Relaxed structures from a DFT study of an adlayer of CH3O on Si-terminated C54-TiSi2(111)

They can include metastable forms and reference structures, such as a clean host or a free molecule. Learned potentials proposed many of the starting structures, and made any amorphous part.

A slab (CH3OSi48Ti24), relaxed in rev-vdW-DF2 with the first 30 atoms held:
77
Lattice="11.8869 0 0 -3.2621 11.4608 0 0 0 25" pbc="T T F"
Si 0.07 2.651 6
Si 6.014 2.651 6
Si 2.945 6.471 6
Si 8.889 6.471 6
Si -0.123 10.292 6
Si 5.82 10.292 6
Si 3.042 1.896 6.934
Si 8.986 1.896 6.934
Si -0.026 5.716 6.934
Si 5.917 5.716 6.934
Si 2.849 9.536 6.934
Si 8.792 9.536 6.934
Ti 5.072 0.384 7.256
Ti 11.016 0.384 7.256
Ti 2.004 4.204 7.256
Ti 7.947 4.204 7.256
Ti -1.065 8.024 7.256
Ti 4.879 8.024 7.256
Ti -0.968 3.448 8.19
Ti 4.975 3.448 8.19
Ti 1.907 7.269 8.19
Ti 7.85 7.269 8.19
Ti -1.162 11.089 8.19
Ti 4.782 11.089 8.19
Si 1.062 1.936 8.512
Si 7.005 1.936 8.512
Si 3.937 5.757 8.512
Si 9.88 5.757 8.512
Si 0.868 9.577 8.512
Si 6.812 9.577 8.512
Si 3.801 8.84 9.448
Si 3.997 1.204 9.46
Si 9.939 1.219 9.451
Si 0.928 5.019 9.455
Si 6.869 5.03 9.455
Si -2.133 8.856 9.454
Si 2.922 3.448 9.729
Si 8.861 3.459 9.718
Si -0.142 7.268 9.733
Si 5.785 7.276 9.72
Si 2.728 11.084 9.721
Si 8.662 11.097 9.739
Si -0.054 2.678 10.548
Si 5.877 2.704 10.535
Si 8.779 6.514 10.543
Si -0.231 10.341 10.549
Si 2.811 6.508 10.555
Si 5.708 10.382 10.589
Ti 1.991 1.177 11.133
Ti 7.909 1.208 11.07
Ti -1.071 4.996 11.119
Ti 4.862 4.997 11.125
Ti 1.818 8.827 11.128
Ti 7.745 8.828 11.109
Ti 4.965 0.425 11.901
Ti 1.866 4.256 11.895
Ti 7.81 4.255 11.89
Ti 4.735 8.034 11.913
Ti -1.195 8.073 11.901
Ti 10.869 0.436 11.957
Si 9.768 2.745 12.223
Si 6.713 6.533 12.212
Si -2.283 10.371 12.213
Si 3.747 10.41 12.228
Si 3.824 2.733 12.253
Si 0.763 6.563 12.26
Si 0.215 2.631 12.909
Si 6.162 2.598 12.892
Si 3.095 6.4 12.926
Si 9.043 6.403 12.909
Si 6.119 9.882 12.926
Si 0.046 10.22 12.91
O 6.81 11.134 13.882
H 8.532 0.927 14.561
C 9.411 0.39 14.95
H 10.136 1.107 15.356
H 5.844 11.136 15.727

A slab (CH3OSi48Ti24), relaxed in rev-vdW-DF2 with the first 30 atoms held:
77
Lattice="11.8869 0 0 -3.2621 11.4608 0 0 0 25" pbc="T T F"
Si 0.07 2.651 6
Si 6.014 2.651 6
Si 2.945 6.471 6
Si 8.889 6.471 6
Si -0.123 10.292 6
Si 5.82 10.292 6
Si 3.042 1.896 6.934
Si 8.986 1.896 6.934
Si -0.026 5.716 6.934
Si 5.917 5.716 6.934
Si 2.849 9.536 6.934
Si 8.792 9.536 6.934
Ti 5.072 0.384 7.256
Ti 11.016 0.384 7.256
Ti 2.004 4.204 7.256
Ti 7.947 4.204 7.256
Ti -1.065 8.024 7.256
Ti 4.879 8.024 7.256
Ti -0.968 3.448 8.19
Ti 4.975 3.448 8.19
Ti 1.907 7.269 8.19
Ti 7.85 7.269 8.19
Ti -1.162 11.089 8.19
Ti 4.782 11.089 8.19
Si 1.062 1.936 8.512
Si 7.005 1.936 8.512
Si 3.937 5.757 8.512
Si 9.88 5.757 8.512
Si 0.868 9.577 8.512
Si 6.812 9.577 8.512
Si 9.939 1.2 9.449
Si 4.005 1.216 9.454
Si 0.927 5.04 9.451
Si 6.872 5.025 9.46
Si 3.803 8.84 9.455
Si -2.143 8.85 9.455
Si 8.865 3.444 9.722
Si 2.913 3.457 9.738
Si -0.151 7.28 9.718
Si 5.797 7.268 9.729
Si 2.733 11.089 9.733
Si 8.66 11.097 9.72
Si 5.906 2.701 10.549
Si 2.821 6.498 10.548
Si 8.752 6.525 10.534
Si -0.233 10.335 10.543
Si -0.041 2.743 10.589
Si 5.686 10.328 10.555
Ti 1.995 1.188 11.108
Ti 7.956 1.187 11.129
Ti -1.103 5.029 11.069
Ti 4.866 4.998 11.133
Ti 1.804 8.817 11.119
Ti 7.737 8.818 11.125
Ti 4.942 0.433 11.901
Ti 10.871 0.395 11.914
Ti 7.84 4.246 11.901
Ti -1.202 8.076 11.89
Ti 4.741 8.077 11.895
Ti 1.858 4.257 11.957
Si 3.854 2.731 12.213
Si 9.884 2.77 12.228
Si 0.756 6.566 12.223
Si -2.299 10.354 12.211
Si 6.699 6.554 12.253
Si 3.638 10.384 12.26
Si 0.37 2.239 12.926
Si 6.183 2.581 12.91
Si 9.037 6.419 12.891
Si 3.089 6.452 12.909
Si 0.03 10.225 12.909
Si 5.97 10.221 12.926
O 1.056 3.494 13.88
H -0.466 4.771 14.551
C 0.395 4.211 14.948
H 1.129 4.907 15.373
H 0.063 3.494 15.712

A slab (CH3OSi48Ti24), relaxed in rev-vdW-DF2 with the first 30 atoms held:
77
Lattice="11.8869 0 0 -3.2621 11.4608 0 0 0 25" pbc="T T F"
Si 0.07 2.651 6
Si 6.014 2.651 6
Si 2.945 6.471 6
Si 8.889 6.471 6
Si -0.123 10.292 6
Si 5.82 10.292 6
Si 3.042 1.896 6.934
Si 8.986 1.896 6.934
Si -0.026 5.716 6.934
Si 5.917 5.716 6.934
Si 2.849 9.536 6.934
Si 8.792 9.536 6.934
Ti 5.072 0.384 7.256
Ti 11.016 0.384 7.256
Ti 2.004 4.204 7.256
Ti 7.947 4.204 7.256
Ti -1.065 8.024 7.256
Ti 4.879 8.024 7.256
Ti -0.968 3.448 8.19
Ti 4.975 3.448 8.19
Ti 1.907 7.269 8.19
Ti 7.85 7.269 8.19
Ti -1.162 11.089 8.19
Ti 4.782 11.089 8.19
Si 1.062 1.936 8.512
Si 7.005 1.936 8.512
Si 3.937 5.757 8.512
Si 9.88 5.757 8.512
Si 0.868 9.577 8.512
Si 6.812 9.577 8.512
Si 6.872 5.034 9.45
Si 3.995 1.212 9.468
Si 9.936 1.215 9.455
Si 0.915 5.046 9.451
Si 3.801 8.85 9.456
Si -2.144 8.853 9.456
Si 8.873 3.462 9.737
Si -0.153 7.282 9.736
Si 5.796 7.275 9.728
Si 2.727 11.094 9.733
Si 8.66 11.087 9.725
Si 2.888 3.466 9.757
Si -0.033 2.714 10.522
Si 5.93 2.711 10.505
Si 2.824 6.505 10.521
Si 8.773 6.523 10.537
Si -0.243 10.334 10.538
Si 5.696 10.339 10.537
Ti 1.982 1.17 11.104
Ti 7.932 1.18 11.123
Ti -1.08 4.998 11.136
Ti 4.884 4.999 11.127
Ti 1.797 8.817 11.135
Ti 7.739 8.825 11.119
Ti 4.933 0.437 11.898
Ti 10.856 0.449 11.885
Ti 7.794 4.29 11.879
Ti -1.225 8.096 11.895
Ti 4.751 8.106 11.882
Ti 1.849 4.282 11.99
Si 9.69 2.742 12.278
Si 0.704 6.574 12.274
Si 6.669 6.579 12.272
Si -2.339 10.399 12.256
Si 3.613 10.382 12.254
Si 3.78 2.692 12.373
Si 0.102 2.624 12.876
Si 6.139 2.611 12.854
Si 9.003 6.441 12.898
Si 3.028 6.538 12.862
Si -0.004 10.26 12.896
Si 5.95 10.254 12.899
O 2.918 3.312 13.754
H 4.246 4.644 14.692
C 3.484 3.884 14.938
H 3.948 3.083 15.534
H 2.671 4.351 15.511

A slab (CH3OSi48Ti24), relaxed in rev-vdW-DF2 with the first 30 atoms held:
77
Lattice="11.8869 0 0 -3.2621 11.4608 0 0 0 25" pbc="T T F"
Si 0.07 2.651 6
Si 6.014 2.651 6
Si 2.945 6.471 6
Si 8.889 6.471 6
Si -0.123 10.292 6
Si 5.82 10.292 6
Si 3.042 1.896 6.934
Si 8.986 1.896 6.934
Si -0.026 5.716 6.934
Si 5.917 5.716 6.934
Si 2.849 9.536 6.934
Si 8.792 9.536 6.934
Ti 5.072 0.384 7.256
Ti 11.016 0.384 7.256
Ti 2.004 4.204 7.256
Ti 7.947 4.204 7.256
Ti -1.065 8.024 7.256
Ti 4.879 8.024 7.256
Ti -0.968 3.448 8.19
Ti 4.975 3.448 8.19
Ti 1.907 7.269 8.19
Ti 7.85 7.269 8.19
Ti -1.162 11.089 8.19
Ti 4.782 11.089 8.19
Si 1.062 1.936 8.512
Si 7.005 1.936 8.512
Si 3.937 5.757 8.512
Si 9.88 5.757 8.512
Si 0.868 9.577 8.512
Si 6.812 9.577 8.512
Si -2.153 8.869 9.45
Si 3.806 8.855 9.448
Si 3.994 1.207 9.457
Si 9.937 1.211 9.456
Si 0.931 5.033 9.469
Si 6.867 5.034 9.452
Si 8.855 3.445 9.724
Si 2.919 3.453 9.734
Si -0.187 7.281 9.749
Si 5.803 7.281 9.736
Si 2.727 11.096 9.726
Si 8.666 11.103 9.739
Si -0.05 2.695 10.538
Si 5.891 2.697 10.535
Si 2.87 6.539 10.512
Si 8.778 6.528 10.519
Si -0.245 10.321 10.528
Si 5.707 10.343 10.54
Ti 1.989 1.176 11.133
Ti 7.933 1.184 11.117
Ti -1.088 4.991 11.098
Ti 4.867 4.998 11.117
Ti 1.824 8.826 11.118
Ti 7.747 8.818 11.14
Ti 4.949 0.462 11.883
Ti 10.854 0.457 11.897
Ti 1.865 4.264 11.904
Ti 7.788 4.27 11.879
Ti 4.727 8.107 11.883
Ti -1.227 8.093 11.984
Si 3.806 2.738 12.252
Si 9.744 2.761 12.257
Si 0.75 6.547 12.32
Si 6.628 6.559 12.281
Si -2.363 10.393 12.281
Si 3.61 10.399 12.269
Si 0.196 2.614 12.896
Si 6.144 2.616 12.897
Si 3.116 6.391 12.865
Si 8.929 6.44 12.869
Si 5.943 10.257 12.901
Si -0.055 10.381 12.875
O 0.018 7.354 13.69
H -0.845 5.753 14.741
C -0.33 6.712 14.925
H 0.589 6.53 15.502
H -0.996 7.385 15.483

A slab (CH3OSi48Ti24), relaxed in rev-vdW-DF2 with the first 30 atoms held:
77
Lattice="11.8869 0 0 -3.2621 11.4608 0 0 0 25" pbc="T T F"
Si 0.07 2.651 6
Si 6.014 2.651 6
Si 2.945 6.471 6
Si 8.889 6.471 6
Si -0.123 10.292 6
Si 5.82 10.292 6
Si 3.042 1.896 6.934
Si 8.986 1.896 6.934
Si -0.026 5.716 6.934
Si 5.917 5.716 6.934
Si 2.849 9.536 6.934
Si 8.792 9.536 6.934
Ti 5.072 0.384 7.256
Ti 11.016 0.384 7.256
Ti 2.004 4.204 7.256
Ti 7.947 4.204 7.256
Ti -1.065 8.024 7.256
Ti 4.879 8.024 7.256
Ti -0.968 3.448 8.19
Ti 4.975 3.448 8.19
Ti 1.907 7.269 8.19
Ti 7.85 7.269 8.19
Ti -1.162 11.089 8.19
Ti 4.782 11.089 8.19
Si 1.062 1.936 8.512
Si 7.005 1.936 8.512
Si 3.937 5.757 8.512
Si 9.88 5.757 8.512
Si 0.868 9.577 8.512
Si 6.812 9.577 8.512
Si 0.92 5.015 9.45
Si 3.995 1.209 9.456
Si 9.941 1.204 9.454
Si 6.875 5.035 9.457
Si -2.144 8.848 9.459
Si 3.805 8.854 9.46
Si 8.865 3.448 9.731
Si 2.912 3.454 9.724
Si -0.15 7.266 9.722
Si 5.79 7.275 9.74
Si 2.724 11.095 9.725
Si 8.673 11.093 9.729
Si -0.062 2.687 10.55
Si 5.9 2.694 10.545
Si 8.776 6.523 10.544
Si -0.257 10.339 10.539
Si 5.702 10.333 10.545
Si 2.835 6.549 10.561
Ti 1.99 1.178 11.123
Ti 7.941 1.181 11.116
Ti -1.07 5.001 11.123
Ti 4.857 4.999 11.113
Ti 1.782 8.838 11.103
Ti 7.734 8.819 11.126
Ti 4.93 0.435 11.895
Ti 10.877 0.444 11.892
Ti 1.873 4.235 11.912
Ti 7.812 4.254 11.9
Ti -1.197 8.075 11.896
Ti 4.751 8.089 11.95
Si 3.83 2.717 12.229
Si 0.81 6.587 12.231
Si 6.715 6.556 12.219
Si 3.63 10.396 12.241
Si 9.77 2.746 12.261
Si -2.319 10.381 12.26
Si 0.219 2.598 12.917
Si 6.16 2.59 12.91
Si 3.115 6.235 12.897
Si 9.05 6.392 12.904
Si 0.02 10.236 12.898
Si 5.966 10.28 12.91
O 3.908 7.398 13.894
H 5.367 6.266 14.902
C 4.652 7.084 15.093
H 5.202 7.99 15.38
H 3.949 6.797 15.888

A slab (C4H12O4Si48Ti24), relaxed in rev-vdW-DF2 with the first 30 atoms held:
92
Lattice="11.8869 0 0 -3.2621 11.4608 0 0 0 25" pbc="T T F"
Si 0.07 2.651 6
Si 6.014 2.651 6
Si 2.945 6.471 6
Si 8.889 6.471 6
Si -0.123 10.292 6
Si 5.82 10.292 6
Si 3.042 1.896 6.934
Si 8.986 1.896 6.934
Si -0.026 5.716 6.934
Si 5.917 5.716 6.934
Si 2.849 9.536 6.934
Si 8.792 9.536 6.934
Ti 5.072 0.384 7.256
Ti 11.016 0.384 7.256
Ti 2.004 4.204 7.256
Ti 7.947 4.204 7.256
Ti -1.065 8.024 7.256
Ti 4.879 8.024 7.256
Ti -0.968 3.448 8.19
Ti 4.975 3.448 8.19
Ti 1.907 7.269 8.19
Ti 7.85 7.269 8.19
Ti -1.162 11.089 8.19
Ti 4.782 11.089 8.19
Si 1.062 1.936 8.512
Si 7.005 1.936 8.512
Si 3.937 5.757 8.512
Si 9.88 5.757 8.512
Si 0.868 9.577 8.512
Si 6.812 9.577 8.512
Si 0.921 5.018 9.448
Si 6.864 5.019 9.447
Si 4.024 1.214 9.452
Si 9.967 1.214 9.453
Si -2.143 8.84 9.453
Si 3.8 8.84 9.452
Si 2.921 3.439 9.739
Si 8.863 3.439 9.738
Si -0.15 7.27 9.71
Si 5.794 7.27 9.71
Si 2.729 11.091 9.717
Si 8.672 11.09 9.718
Si 2.808 6.511 10.529
Si 8.75 6.51 10.529
Si -0.242 10.319 10.537
Si 5.702 10.319 10.537
Si -0.018 2.714 10.666
Si 5.924 2.714 10.668
Ti 2.019 1.166 11.09
Ti 7.962 1.165 11.09
Ti -1.115 5.014 11.055
Ti 4.829 5.015 11.055
Ti 1.794 8.807 11.11
Ti 7.737 8.807 11.111
Ti 4.973 0.431 11.902
Ti 10.917 0.43 11.903
Ti -1.19 8.057 11.89
Ti 4.754 8.057 11.89
Ti 1.857 4.181 11.985
Ti 7.799 4.18 11.986
Si 3.969 2.722 12.209
Si 9.912 2.719 12.205
Si 0.778 6.547 12.182
Si 6.72 6.545 12.185
Si -2.289 10.341 12.201
Si 3.655 10.341 12.198
Si 3.114 6.378 12.879
Si 9.059 6.378 12.878
Si 0.06 10.216 12.895
Si 6.003 10.216 12.896
Si 0.599 1.831 13.392
Si 6.543 1.829 13.397
O 0.862 3.533 13.682
O 6.833 3.526 13.698
H 0.424 5.273 14.704
H 5.207 4.237 14.791
O 1.092 1.39 14.921
O 7.026 1.37 14.923
C 0.397 4.19 14.881
C 6.306 4.208 14.858
H 6.705 5.231 14.856
H -3.035 10.94 15.046
H 2.866 10.933 15.035
H -0.637 3.873 15.09
C 0.973 0.12 15.547
C 6.881 0.099 15.543
H 4.585 11.029 15.535
H -1.315 11.066 15.535
H 1.052 3.914 15.718
H 6.623 3.669 15.759
H 0.663 0.28 16.591
H 6.567 0.26 16.585

A slab (C4H12O4Si48Ti24), relaxed in rev-vdW-DF2 with the first 30 atoms held:
92
Lattice="11.8869 0 0 -3.2621 11.4608 0 0 0 25" pbc="T T F"
Si 0.07 2.651 6
Si 6.014 2.651 6
Si 2.945 6.471 6
Si 8.889 6.471 6
Si -0.123 10.292 6
Si 5.82 10.292 6
Si 3.042 1.896 6.934
Si 8.986 1.896 6.934
Si -0.026 5.716 6.934
Si 5.917 5.716 6.934
Si 2.849 9.536 6.934
Si 8.792 9.536 6.934
Ti 5.072 0.384 7.256
Ti 11.016 0.384 7.256
Ti 2.004 4.204 7.256
Ti 7.947 4.204 7.256
Ti -1.065 8.024 7.256
Ti 4.879 8.024 7.256
Ti -0.968 3.448 8.19
Ti 4.975 3.448 8.19
Ti 1.907 7.269 8.19
Ti 7.85 7.269 8.19
Ti -1.162 11.089 8.19
Ti 4.782 11.089 8.19
Si 1.062 1.936 8.512
Si 7.005 1.936 8.512
Si 3.937 5.757 8.512
Si 9.88 5.757 8.512
Si 0.868 9.577 8.512
Si 6.812 9.577 8.512
Si 0.921 5.019 9.448
Si 6.864 5.019 9.448
Si 4.024 1.214 9.453
Si 9.967 1.214 9.453
Si -2.143 8.84 9.452
Si 3.801 8.84 9.452
Si 2.92 3.439 9.738
Si 8.863 3.439 9.738
Si -0.15 7.27 9.71
Si 5.794 7.27 9.71
Si 2.729 11.09 9.718
Si 8.673 11.09 9.718
Si 2.808 6.511 10.53
Si 8.751 6.511 10.529
Si -0.242 10.318 10.537
Si 5.701 10.318 10.537
Si -0.019 2.714 10.666
Si 5.924 2.714 10.667
Ti 2.018 1.165 11.088
Ti 7.962 1.165 11.089
Ti -1.115 5.014 11.055
Ti 4.829 5.014 11.055
Ti 1.794 8.807 11.11
Ti 7.738 8.807 11.11
Ti 4.974 0.43 11.903
Ti 10.917 0.43 11.903
Ti -1.189 8.057 11.891
Ti 4.754 8.057 11.891
Ti 1.857 4.181 11.984
Ti 7.801 4.181 11.985
Si 3.966 2.72 12.207
Si 9.91 2.719 12.206
Si 0.779 6.547 12.183
Si 6.722 6.547 12.183
Si -2.289 10.341 12.201
Si 3.655 10.341 12.2
Si 3.117 6.375 12.88
Si 9.06 6.376 12.879
Si 0.06 10.216 12.896
Si 6.004 10.215 12.895
Si 0.597 1.829 13.393
Si 6.544 1.83 13.393
O 0.858 3.531 13.68
O 6.809 3.532 13.684
H 0.361 5.266 14.683
H 6.414 5.274 14.722
O 1.093 1.391 14.921
O 7.041 1.388 14.92
C 0.409 4.188 14.885
C 6.338 4.19 14.88
H -3.027 10.937 15.047
H 2.922 10.934 15.043
H -0.592 3.813 15.149
H 5.285 3.913 15.054
C 0.978 0.121 15.548
C 6.926 0.118 15.546
H -1.308 11.071 15.538
H 4.641 11.068 15.538
H 6.957 3.874 15.73
H 1.117 3.973 15.696
H 0.666 0.281 16.591
H 6.611 0.276 16.589

A slab (C4H12O4Si48Ti24), relaxed in rev-vdW-DF2 with the first 30 atoms held:
92
Lattice="11.8869 0 0 -3.2621 11.4608 0 0 0 25" pbc="T T F"
Si 0.07 2.651 6
Si 6.014 2.651 6
Si 2.945 6.471 6
Si 8.889 6.471 6
Si -0.123 10.292 6
Si 5.82 10.292 6
Si 3.042 1.896 6.934
Si 8.986 1.896 6.934
Si -0.026 5.716 6.934
Si 5.917 5.716 6.934
Si 2.849 9.536 6.934
Si 8.792 9.536 6.934
Ti 5.072 0.384 7.256
Ti 11.016 0.384 7.256
Ti 2.004 4.204 7.256
Ti 7.947 4.204 7.256
Ti -1.065 8.024 7.256
Ti 4.879 8.024 7.256
Ti -0.968 3.448 8.19
Ti 4.975 3.448 8.19
Ti 1.907 7.269 8.19
Ti 7.85 7.269 8.19
Ti -1.162 11.089 8.19
Ti 4.782 11.089 8.19
Si 1.062 1.936 8.512
Si 7.005 1.936 8.512
Si 3.937 5.757 8.512
Si 9.88 5.757 8.512
Si 0.868 9.577 8.512
Si 6.812 9.577 8.512
Si 9.943 1.196 9.439
Si 0.922 5.019 9.444
Si 6.866 5.03 9.444
Si 3.793 8.848 9.444
Si 4.016 1.212 9.454
Si -2.144 8.833 9.455
Si 2.913 3.443 9.734
Si 8.865 3.444 9.73
Si -0.146 7.266 9.714
Si 5.79 7.278 9.717
Si 2.729 11.097 9.712
Si 8.668 11.085 9.715
Si 8.766 6.502 10.542
Si -0.255 10.324 10.543
Si -0.043 2.731 10.589
Si 2.812 6.555 10.556
Si 5.689 10.293 10.555
Si 5.937 2.707 10.656
Ti 4.829 5.015 11.041
Ti 1.997 1.168 11.094
Ti 7.97 1.165 11.105
Ti -1.085 5.019 11.092
Ti 1.767 8.83 11.068
Ti 7.737 8.799 11.116
Ti 4.98 0.423 11.897
Ti 10.884 0.369 11.91
Ti -1.158 8.042 11.898
Ti 4.754 8.057 11.935
Ti 1.907 4.186 11.996
Ti 7.807 4.191 11.967
Si 6.744 6.533 12.149
Si 3.974 2.688 12.167
Si 9.901 2.74 12.214
Si 0.879 6.564 12.217
Si -2.274 10.327 12.204
Si 3.65 10.334 12.184
Si 0.375 2.207 12.921
Si 3.271 6.092 12.869
Si 9.07 6.389 12.9
Si 0.063 10.237 12.908
Si 5.993 10.218 12.927
Si 6.524 1.857 13.384
O 6.777 3.561 13.661
O 1.093 3.42 13.91
O 3.974 7.269 13.908
H -0.376 4.778 14.541
H 2.455 8.568 14.542
H 6.285 5.305 14.649
O 7.005 1.445 14.929
C 6.327 4.227 14.858
C 0.43 4.155 14.96
C 3.286 7.975 14.958
H 5.324 3.859 15.124
H 2.805 11.04 15.105
H 1.185 4.798 15.433
H 4.016 8.639 15.437
H 4.561 11.082 15.477
C 6.875 0.18 15.557
H 0.02 3.448 15.695
H 7.031 4.018 15.674
H 2.897 7.252 15.691
H 6.646 0.347 16.621

A slab (C4H12O4Si48Ti24), relaxed in rev-vdW-DF2 with the first 30 atoms held:
92
Lattice="11.8869 0 0 -3.2621 11.4608 0 0 0 25" pbc="T T F"
Si 0.07 2.651 6
Si 6.014 2.651 6
Si 2.945 6.471 6
Si 8.889 6.471 6
Si -0.123 10.292 6
Si 5.82 10.292 6
Si 3.042 1.896 6.934
Si 8.986 1.896 6.934
Si -0.026 5.716 6.934
Si 5.917 5.716 6.934
Si 2.849 9.536 6.934
Si 8.792 9.536 6.934
Ti 5.072 0.384 7.256
Ti 11.016 0.384 7.256
Ti 2.004 4.204 7.256
Ti 7.947 4.204 7.256
Ti -1.065 8.024 7.256
Ti 4.879 8.024 7.256
Ti -0.968 3.448 8.19
Ti 4.975 3.448 8.19
Ti 1.907 7.269 8.19
Ti 7.85 7.269 8.19
Ti -1.162 11.089 8.19
Ti 4.782 11.089 8.19
Si 1.062 1.936 8.512
Si 7.005 1.936 8.512
Si 3.937 5.757 8.512
Si 9.88 5.757 8.512
Si 0.868 9.577 8.512
Si 6.812 9.577 8.512
Si 4.005 1.206 9.435
Si 3.799 8.844 9.446
Si -2.164 8.857 9.437
Si 9.961 1.217 9.454
Si 0.918 5.021 9.462
Si 6.87 5.029 9.454
Si 2.913 3.445 9.731
Si 8.863 3.436 9.734
Si -0.176 7.286 9.739
Si 5.796 7.277 9.717
Si 2.724 11.094 9.709
Si 8.67 11.102 9.719
Si 2.835 6.518 10.5
Si 8.761 6.517 10.518
Si -0.248 10.292 10.517
Si 5.697 10.323 10.546
Si 5.909 2.74 10.584
Si -0.012 2.708 10.676
Ti -1.12 5.008 11.042
Ti 2.033 1.152 11.099
Ti 7.946 1.187 11.091
Ti 4.833 5.014 11.085
Ti 1.819 8.809 11.116
Ti 7.725 8.801 11.113
Ti 4.965 0.399 11.894
Ti 10.896 0.435 11.893
Ti 7.846 4.226 11.947
Ti 4.74 8.075 11.876
Ti 1.846 4.173 11.98
Ti -1.195 8.084 11.976
Si 3.961 2.737 12.2
Si 9.925 2.74 12.211
Si 6.66 6.53 12.222
Si -2.346 10.341 12.202
Si 3.656 10.353 12.222
Si 0.727 6.493 12.322
Si 3.094 6.391 12.844
Si 6.346 2.227 12.916
Si 8.964 6.454 12.87
Si 5.99 10.235 12.912
Si -0.037 10.35 12.863
Si 0.574 1.768 13.412
O 0.943 3.44 13.724
O -0.083 7.139 13.745
O 7.038 3.46 13.891
H 5.52 4.753 14.543
H -0.489 4.659 14.625
H 1.288 8.515 14.552
O 1.049 1.273 14.934
C 0.446 4.139 14.885
C 6.373 4.185 14.948
C 0.516 7.791 14.865
H 8.714 10.865 15.007
H 1.211 4.866 15.187
H 7.107 4.878 15.379
H -0.276 8.318 15.418
C 0.835 0.011 15.549
H 0.981 7.037 15.521
H -1.477 10.914 15.588
H 0.282 3.417 15.695
H 6.025 3.474 15.711
H 0.477 0.181 16.576

A slab (C6H18O6Si48Ti24), relaxed in rev-vdW-DF2 with the first 30 atoms held:
102
Lattice="11.8869 0 0 -3.2621 11.4608 0 0 0 25" pbc="T T F"
Si 0.07 2.651 6
Si 6.014 2.651 6
Si 2.945 6.471 6
Si 8.889 6.471 6
Si -0.123 10.292 6
Si 5.82 10.292 6
Si 3.042 1.896 6.934
Si 8.986 1.896 6.934
Si -0.026 5.716 6.934
Si 5.917 5.716 6.934
Si 2.849 9.536 6.934
Si 8.792 9.536 6.934
Ti 5.072 0.384 7.256
Ti 11.016 0.384 7.256
Ti 2.004 4.204 7.256
Ti 7.947 4.204 7.256
Ti -1.065 8.024 7.256
Ti 4.879 8.024 7.256
Ti -0.968 3.448 8.19
Ti 4.975 3.448 8.19
Ti 1.907 7.269 8.19
Ti 7.85 7.269 8.19
Ti -1.162 11.089 8.19
Ti 4.782 11.089 8.19
Si 1.062 1.936 8.512
Si 7.005 1.936 8.512
Si 3.937 5.757 8.512
Si 9.88 5.757 8.512
Si 0.868 9.577 8.512
Si 6.812 9.577 8.512
Si 3.993 1.214 9.446
Si 9.972 1.216 9.441
Si 6.861 5.029 9.45
Si -2.141 8.834 9.44
Si 3.79 8.869 9.447
Si 0.924 5.036 9.452
Si 8.867 3.447 9.735
Si 2.901 3.451 9.696
Si -0.145 7.278 9.726
Si 2.712 11.124 9.728
Si 8.684 11.08 9.704
Si 5.784 7.291 9.758
Si 2.828 6.547 10.519
Si -0.253 10.333 10.541
Si 5.744 10.32 10.534
Si -0.038 2.724 10.571
Si 8.767 6.505 10.556
Si 5.967 2.702 10.73
Ti 1.981 1.167 11.117
Ti -1.083 5.016 11.122
Ti 4.859 5.028 11.054
Ti 1.794 8.835 11.141
Ti 7.775 8.808 11.089
Ti 8.005 1.147 11.153
Ti 10.948 0.442 11.848
Ti 1.826 4.235 11.889
Ti -1.244 8.048 11.877
Ti 4.928 0.412 11.974
Si 3.857 2.803 11.993
Ti 7.821 4.197 11.97
Ti 4.813 8.062 12.015
Si 3.702 10.34 12.11
Si 9.975 2.733 12.204
Si 0.72 6.563 12.26
Si -2.311 10.353 12.258
Si 6.842 6.518 12.364
Si 3.03 6.395 12.864
Si 0.017 10.158 12.891
Si 5.984 10.36 12.891
Si 0.391 2.418 13.131
Si 9.19 6.252 13.089
Si 7.228 1.692 13.547
O 5.916 7.165 13.737
O 7.135 3.417 13.789
O 5.597 1.164 13.853
H 7.265 8.511 14.627
H 5.553 4.44 14.68
O 9.326 5.824 14.717
O 0.701 2.255 14.775
C 6.561 4.077 14.938
C 6.455 7.811 14.896
O 7.862 1.204 15.011
H 0.157 0.245 15.068
C 4.884 1.18 15.11
H 9.943 1.189 15.059
H 4.178 2.025 15.118
H 4.325 0.237 15.191
H 7.217 4.914 15.205
H -0.705 4.996 15.215
H -0.783 6.786 15.291
H 9.199 2.773 15.428
H 5.643 8.365 15.389
C 0.751 1.052 15.534
C -1.348 5.855 15.474
H 1.794 0.701 15.616
C 9.09 1.681 15.551
H 6.86 7.05 15.58
H 6.512 3.368 15.777
H 5.605 1.258 15.932
H 0.361 1.253 16.544
H -1.612 5.799 16.541
H 9.104 1.437 16.624
